Relaxed structures from a DFT study of H2O adsorbed on N/Ti-terminated TiN(100)

They can include metastable forms and reference structures, such as a clean host or a free molecule. Learned potentials proposed many of the starting structures, and made any amorphous part.

A slab (H2N48OTi48), relaxed in rev-vdW-DF2 with the first 48 atoms held:
99
Lattice="10.7848 0 0 -4.148 9.9552 0 0 0 22.5" pbc="T T F"
N 0.01 0 6
Ti 2.084 0.415 6
N 4.158 0.83 6
Ti 6.232 1.244 6
N 8.306 1.659 6
Ti -0.405 2.074 6
N 1.669 2.489 6
Ti 3.743 2.904 6
N 5.817 3.318 6
Ti 7.891 3.733 6
N -0.82 4.148 6
Ti 1.254 4.563 6
N 3.328 4.978 6
Ti 5.402 5.392 6
N 7.476 5.807 6
Ti -1.234 6.222 6
N 0.84 6.637 6
Ti 2.914 7.052 6
N 4.988 7.466 6
Ti 7.062 7.881 6
N -1.649 8.296 6
Ti 0.425 8.711 6
N 2.499 9.126 6
Ti 4.573 9.54 6
Ti 0.01 0 8.115
N 2.084 0.415 8.115
Ti 4.158 0.83 8.115
N 6.232 1.244 8.115
Ti 8.306 1.659 8.115
N -0.405 2.074 8.115
Ti 1.669 2.489 8.115
N 3.743 2.904 8.115
Ti 5.817 3.318 8.115
N 7.891 3.733 8.115
Ti -0.82 4.148 8.115
N 1.254 4.563 8.115
Ti 3.328 4.978 8.115
N 5.402 5.392 8.115
Ti 7.476 5.807 8.115
N -1.234 6.222 8.115
Ti 0.84 6.637 8.115
N 2.914 7.052 8.115
Ti 4.988 7.466 8.115
N 7.062 7.881 8.115
Ti -1.649 8.296 8.115
N 0.425 8.711 8.115
Ti 2.499 9.126 8.115
N 4.573 9.54 8.115
N 0.009 0.001 10.241
Ti 2.08 0.412 10.22
N 4.158 0.83 10.242
Ti 6.232 1.262 10.227
N 8.305 1.66 10.243
Ti -0.409 2.07 10.219
N 1.672 2.49 10.245
Ti 3.759 2.91 10.231
N 5.817 3.318 10.241
Ti 7.875 3.727 10.227
N -0.822 4.147 10.243
Ti 1.258 4.566 10.22
N 3.33 4.977 10.241
Ti 5.402 5.375 10.231
N 7.476 5.807 10.242
Ti -1.231 6.225 10.22
N 0.84 6.637 10.24
Ti 2.912 7.046 10.22
N 4.988 7.463 10.245
Ti 7.062 7.886 10.22
N -1.65 8.296 10.241
Ti 0.424 8.707 10.22
N 2.499 9.128 10.243
Ti 4.575 9.545 10.219
Ti 0.01 0 12.236
Ti 4.154 0.821 12.231
Ti 8.31 1.656 12.238
Ti 1.663 2.487 12.236
Ti -0.82 4.149 12.233
Ti 3.32 4.983 12.232
Ti 7.483 5.814 12.231
Ti 0.837 6.638 12.235
Ti 4.987 7.473 12.236
Ti -1.65 8.297 12.234
Ti 2.498 9.126 12.234
Ti 5.832 3.308 12.298
N 2.083 0.414 12.387
N 6.232 1.234 12.382
N -0.404 2.075 12.388
N 3.732 2.899 12.398
N 7.901 3.737 12.38
N 1.253 4.563 12.387
N 5.403 5.404 12.399
N -1.235 6.223 12.387
N 2.913 7.053 12.387
N 7.062 7.882 12.387
N 0.424 8.711 12.387
N 4.573 9.539 12.388
O 5.678 3.42 14.595
H 4.765 3.084 14.699
H 5.592 4.392 14.677

A slab (H2N48OTi48), relaxed in rev-vdW-DF2 with the first 48 atoms held:
99
Lattice="10.7848 0 0 -4.148 9.9552 0 0 0 22.5" pbc="T T F"
N 0.01 0 6
Ti 2.084 0.415 6
N 4.158 0.83 6
Ti 6.232 1.244 6
N 8.306 1.659 6
Ti -0.405 2.074 6
N 1.669 2.489 6
Ti 3.743 2.904 6
N 5.817 3.318 6
Ti 7.891 3.733 6
N -0.82 4.148 6
Ti 1.254 4.563 6
N 3.328 4.978 6
Ti 5.402 5.392 6
N 7.476 5.807 6
Ti -1.234 6.222 6
N 0.84 6.637 6
Ti 2.914 7.052 6
N 4.988 7.466 6
Ti 7.062 7.881 6
N -1.649 8.296 6
Ti 0.425 8.711 6
N 2.499 9.126 6
Ti 4.573 9.54 6
Ti 0.01 0 8.115
N 2.084 0.415 8.115
Ti 4.158 0.83 8.115
N 6.232 1.244 8.115
Ti 8.306 1.659 8.115
N -0.405 2.074 8.115
Ti 1.669 2.489 8.115
N 3.743 2.904 8.115
Ti 5.817 3.318 8.115
N 7.891 3.733 8.115
Ti -0.82 4.148 8.115
N 1.254 4.563 8.115
Ti 3.328 4.978 8.115
N 5.402 5.392 8.115
Ti 7.476 5.807 8.115
N -1.234 6.222 8.115
Ti 0.84 6.637 8.115
N 2.914 7.052 8.115
Ti 4.988 7.466 8.115
N 7.062 7.881 8.115
Ti -1.649 8.296 8.115
N 0.425 8.711 8.115
Ti 2.499 9.126 8.115
N 4.573 9.54 8.115
Ti 2.085 0.418 10.22
N 4.158 0.829 10.241
Ti 6.231 1.241 10.221
N 8.306 1.663 10.245
Ti -0.403 2.078 10.22
N 1.669 2.489 10.241
Ti 3.74 2.902 10.221
N 5.817 3.319 10.241
Ti 7.891 3.75 10.231
N -0.821 4.148 10.242
Ti 1.251 4.559 10.219
N 3.331 4.979 10.245
Ti 5.417 5.399 10.232
N 7.476 5.807 10.241
Ti -1.25 6.216 10.227
N 0.837 6.636 10.243
Ti 2.916 7.054 10.22
N 4.988 7.466 10.242
Ti 7.062 7.864 10.227
N -1.649 8.296 10.243
Ti 0.427 8.713 10.22
N 2.499 9.125 10.241
Ti 4.571 9.536 10.219
N -4.138 9.952 10.243
Ti 0.012 0 12.234
Ti 4.156 0.827 12.235
Ti 8.308 1.652 12.236
Ti 1.67 2.486 12.235
Ti 5.812 3.31 12.23
Ti -0.81 4.145 12.233
Ti 3.321 4.977 12.236
Ti 0.838 6.639 12.234
Ti 4.981 7.474 12.233
Ti -1.648 8.299 12.236
Ti 2.496 9.126 12.235
Ti 7.487 5.822 12.298
N 2.084 0.414 12.387
N 6.231 1.244 12.388
N -0.404 2.072 12.387
N 3.743 2.902 12.388
N 7.894 3.722 12.396
N 1.256 4.562 12.388
N 5.391 5.391 12.399
N -1.225 6.224 12.383
N 2.911 7.052 12.387
N 7.059 7.891 12.381
N 0.424 8.711 12.387
N 4.572 9.541 12.388
O 7.365 5.67 14.595
H 7.69 4.753 14.704
H 6.391 5.596 14.664
